Relaxed surfaces of P3Be4Li (I-4m2)

Miller indices refer to the conventional cell with roughly a = 3.6 Å, c = 17.5 Å. A slab's termination, or an adsorbate's site, needn't be the most stable one. Unless it was free, the lattice is the bulk crystal's, which may come from another functional.

A (001) slab (16 Be, 4 Li and 12 P atoms), relaxed in r2SCAN:
32
Lattice="5.1124 0 0 0 5.1124 0 0 0 31.5654" pbc="T T F"
Li 2.477 0.004 7.877
P 5.035 0.004 8.793
P 2.478 2.561 8.792
Be 1.162 1.321 9.98
Be 3.794 1.321 9.98
Be 1.162 3.8 9.98
Be 3.795 3.8 9.98
P 2.478 0.004 11.368
P 5.034 2.56 11.413
Be 1.207 1.274 12.8
Be 3.748 1.274 12.799
Be 1.207 3.847 12.799
Be 3.749 3.847 12.8
P 5.034 0.004 13.954
P 2.478 2.56 13.952
Li 3.751 1.283 15.767
Li 1.194 3.828 15.767
P 5.034 2.551 17.583
P 2.478 5.107 17.581
Be 1.193 1.265 18.735
Be 3.764 1.264 18.736
Be 1.192 3.837 18.736
Be 3.764 3.837 18.734
P 2.478 2.551 20.121
P 5.034 5.107 20.167
Be 1.238 1.311 21.555
Be 3.719 1.311 21.555
Be 1.238 3.79 21.555
Be 3.718 3.79 21.555
P 5.035 2.551 22.742
P 2.479 5.107 22.742
Li 5.033 5.107 23.658

A (001) slab (8 Be, 2 Li and 6 P atoms), relaxed in r2SCAN with the first 6 atoms held:
16
Lattice="3.615 0 0 0 3.615 0 0 0 29.7516" pbc="T T F"
P 1.808 1.808 11.406
Be 1.808 0 12.815
Be 0 1.808 12.817
P 0 0 13.969
Li 1.808 0 15.783
P 1.808 1.808 17.596
Li 0 1.808 7.193
P 0 0 8.864
Be 1.808 0 10.033
Be 0 1.808 10.031
Be 1.808 0 18.775
Be 0 1.808 18.777
P 0 0 20.132
Be 1.808 0 21.621
Be 0 1.808 21.614
P 1.808 1.808 22.731
